Relaxed surfaces of CsHgBr3 (Pm-3m)

Miller indices refer to the conventional cell with roughly a = 5.6 Å. A slab's termination, or an adsorbate's site, needn't be the most stable one. Unless it was free, the lattice is the bulk crystal's, which may come from another functional.

A (210) slab (36 Br, 12 Cs and 12 Hg atoms), relaxed in r2SCAN+rVV10 with the first 26 atoms held:
60
Lattice="11.1008 0 0 0 12.4111 0 0 0 31.2733" pbc="T T F"
Hg 0 2.482 13.154
Br 2.775 2.482 13.154
Hg 5.55 2.482 13.154
Br 8.326 2.482 13.154
Br 0 8.688 13.154
Br 5.55 8.688 13.154
Br 0 0 14.396
Br 5.55 0 14.396
Cs 2.775 6.206 14.396
Cs 8.326 6.206 14.396
Br 0 3.723 15.637
Br 5.55 3.723 15.637
Hg 0 9.929 15.637
Br 2.775 9.929 15.637
Hg 5.55 9.929 15.637
Br 8.326 9.929 15.637
Cs 2.775 1.241 16.878
Cs 8.326 1.241 16.878
Br 0 7.447 16.878
Br 5.55 7.447 16.878
Hg 0 4.964 18.119
Br 2.775 4.964 18.119
Hg 5.55 4.964 18.119
Br 8.326 4.964 18.119
Br 0 11.17 18.119
Br 5.55 11.17 18.119
Br 10.957 5.487 8.015
Br 2.808 12.331 8.28
Br 9.596 10.121 8.632
Hg 0.662 11.233 8.656
Br 5.59 10.016 9.443
Cs 2.341 3.374 9.577
Cs 8.424 3.745 9.818
Br 2.005 8.489 9.872
Hg 10.839 7.273 9.984
Hg 5.306 7.786 10.413
Br 5.529 1.652 10.647
Br 10.921 1.024 10.664
Br 8.392 7.266 10.819
Br 4.99 5.404 11.039
Br 0.107 4.945 12.015
Cs 8.311 11.07 12.103
Cs 2.853 11.266 12.173
Cs 8.403 8.591 19.101
Cs 2.761 8.788 19.17
Br 5.658 2.501 19.258
Br 10.541 2.043 20.235
Br 2.842 0.18 20.454
Br 11.079 5.795 20.626
Br 5.37 6.423 20.609
Hg 10.857 12.072 20.86
Hg 5.288 0.173 21.29
Br 7.555 11.369 21.401
Cs 2.874 3.702 21.456
Cs 7.891 4.073 21.696
Br 0.04 9.842 21.83
Hg 6.212 8.625 22.617
Br 4.045 9.737 22.641
Br 8.358 7.527 22.993
Br 5.406 1.96 23.258

A (210) slab (18 Br, 6 Cs and 6 Hg atoms), relaxed in r2SCAN+rVV10 with the first 10 atoms held:
30
Lattice="5.5504 0 0 0 12.4111 0 0 0 30.0322" pbc="T T F"
Br 0 0 13.154
Cs 2.775 6.206 13.154
Br 0 3.723 14.396
Hg 0 9.929 14.396
Br 2.775 9.929 14.396
Cs 2.775 1.241 15.637
Br 0 7.447 15.637
Hg 0 4.964 16.878
Br 2.775 4.964 16.878
Br 0 11.17 16.878
Br 0 10.073 8.411
Cs 2.775 3.702 8.667
Br 2.775 7.269 8.824
Hg 0 7.697 9.323
Br 0 1.461 9.483
Br 0 5.254 10.41
Cs 2.775 11.093 10.789
Hg 0 2.528 11.921
Br 2.775 2.649 12.057
Br 0 8.596 12.052
Br 0 2.48 17.899
Cs 2.775 8.713 17.929
Br 2.775 12.248 19.117
Hg 0 0.045 19.538
Br 0 5.817 19.593
Cs 2.775 3.473 20.364
Hg 0 7.932 21.043
Br 0 10.374 21.529
Br 2.775 7.318 21.575
Br 0 1.582 21.656

A (211) slab (18 Br, 6 Cs and 6 Hg atoms), relaxed in r2SCAN+rVV10 with the first 12 atoms held:
30
Lattice="7.8495 0 0 0 9.6136 0 0 0 29.9757" pbc="T T F"
Br 1.962 1.602 12.722
Br 5.887 1.602 12.722
Hg 3.925 0 13.855
Br 0 4.807 13.855
Cs 3.925 4.807 13.855
Br 1.962 8.011 14.988
Br 5.887 8.011 14.988
Cs 0 1.602 16.121
Br 3.925 1.602 16.121
Hg 0 6.409 16.121
Br 1.962 4.807 17.254
Br 5.887 4.807 17.254
Br 2.277 8.189 8.127
Hg 3.831 6.563 9.143
Br 7.631 1.665 9.387
Br 5.735 5.013 9.505
Cs 3.797 1.701 9.638
Br 1.884 4.911 10.574
Hg 7.827 3.221 11.501
Br 4.163 8.019 11.617
Cs 0.138 8.096 11.665
Cs 4.062 7.927 18.31
Br 0.238 8.003 18.359
Hg 3.903 3.188 18.475
Br 5.809 1.498 19.402
Cs 7.722 4.708 20.338
Br 1.81 1.396 20.471
Br 3.707 4.744 20.589
Hg 7.755 9.459 20.833
Br 6.202 7.833 21.848

A (100) slab (18 Br, 6 Cs and 6 Hg atoms), relaxed in r2SCAN+rVV10 with the first 16 atoms held:
30
Lattice="7.8495 0 0 0 7.8495 0 0 0 33.0313" pbc="T T F"
Hg 0 0 13.74
Br 1.962 1.962 13.74
Br 5.887 1.962 13.74
Hg 3.925 3.925 13.74
Br 1.962 5.887 13.74
Br 5.887 5.887 13.74
Br 0 0 16.516
Cs 3.925 0 16.516
Cs 0 3.925 16.516
Br 3.925 3.925 16.516
Hg 0 0 19.291
Br 1.962 1.962 19.291
Br 5.887 1.962 19.291
Hg 3.925 3.925 19.291
Br 1.962 5.887 19.291
Br 5.887 5.887 19.291
Br 1.715 1.715 7.892
Br 6.134 6.134 7.892
Hg 0 0 8.053
Br 0 0 10.96
Br 3.925 3.925 11.001
Cs 3.925 0 11.215
Cs 0 3.925 11.215
Cs 3.925 0 21.816
Cs 0 3.925 21.816
Br 0 0 22.031
Br 3.925 3.925 22.071
Hg 3.925 3.925 24.978
Br 5.64 2.209 25.14
Br 2.209 5.64 25.14

A (310) slab (36 Br, 12 Cs and 12 Hg atoms), relaxed in r2SCAN+rVV10 with the first 24 atoms held:
60
Lattice="11.1008 0 0 0 17.552 0 0 0 26.9112" pbc="T T F"
Br 0 4.388 11.7
Br 5.55 4.388 11.7
Br 0 13.164 11.7
Br 5.55 13.164 11.7
Hg 0 1.755 12.578
Br 2.775 1.755 12.578
Hg 5.55 1.755 12.578
Br 8.326 1.755 12.578
Cs 2.775 10.531 12.578
Cs 8.326 10.531 12.578
Br 0 7.898 13.456
Br 5.55 7.898 13.456
Br 0 16.674 13.456
Br 5.55 16.674 13.456
Cs 2.775 5.266 14.333
Cs 8.326 5.266 14.333
Hg 0 14.042 14.333
Br 2.775 14.042 14.333
Hg 5.55 14.042 14.333
Br 8.326 14.042 14.333
Br 0 2.633 15.211
Br 5.55 2.633 15.211
Br 0 11.409 15.211
Br 5.55 11.409 15.211
Br 0 14.853 8.16
Br 3.151 12.951 8.467
Br 7.95 12.951 8.467
Br 0 6.471 8.571
Hg 0 12.502 8.89
Hg 5.55 12.457 8.894
Br 0 10.081 9.356
Cs 2.707 3.416 9.498
Cs 8.394 3.416 9.498
Br 0 0.932 9.929
Br 5.55 0.901 9.926
Br 5.55 9.853 9.995
Br 3.014 6.97 10.646
Br 8.087 6.97 10.646
Hg 5.55 7.171 10.596
Hg 0 7.133 10.992
Cs 2.706 15.832 10.985
Cs 8.395 15.832 10.985
Hg 5.55 8.664 15.919
Cs 2.844 17.517 15.927
Cs 8.257 17.517 15.927
Hg 0 8.626 16.315
Br 2.537 8.827 16.266
Br 8.564 8.827 16.266
Br 0 5.944 16.916
Br 0 14.896 16.985
Br 5.55 14.865 16.982
Cs 2.843 12.381 17.413
Cs 8.257 12.381 17.413
Br 5.55 5.716 17.556
Hg 0 3.34 18.017
Hg 5.55 3.295 18.022
Br 5.55 9.326 18.34
Br 2.4 2.846 18.444
Br 8.701 2.846 18.444
Br 5.55 0.943 18.752

A (221) slab (18 Br, 6 Cs and 6 Hg atoms), relaxed in r2SCAN+rVV10 with the first 10 atoms held:
30
Lattice="7.8495 0 0 3.9247 11.7742 0 0 0 26.5558" pbc="T T F"
Br 3.925 1.308 11.89
Cs 7.849 1.308 11.89
Hg 3.925 3.925 12.815
Br 5.887 9.812 12.815
Br 9.812 9.812 12.815
Br 3.925 6.541 13.74
Cs 7.849 6.541 13.74
Br 1.962 3.271 14.665
Br 5.887 3.271 14.665
Hg 3.925 9.158 14.665
Br 7.849 2.882 7.927
Cs 3.925 2.284 8.566
Hg 7.849 5.153 8.97
Br 7.849 7.649 9.049
Br 5.797 11.02 9.177
Br 9.902 11.02 9.177
Cs 3.925 8.021 10.253
Hg 7.85 10.506 10.742
Br 2.038 4.72 10.897
Br 5.812 4.72 10.897
Cs 3.925 0.085 15.301
Br 3.925 11.597 15.6
Br 5.824 8.337 16.854
Br 9.875 8.337 16.854
Cs 3.925 4.885 17.159
Hg 7.85 6.972 17.66
Hg 7.849 1.58 18.033
Br 2.386 1.586 18.393
Br 5.463 1.586 18.393
Br 7.849 4.786 18.836
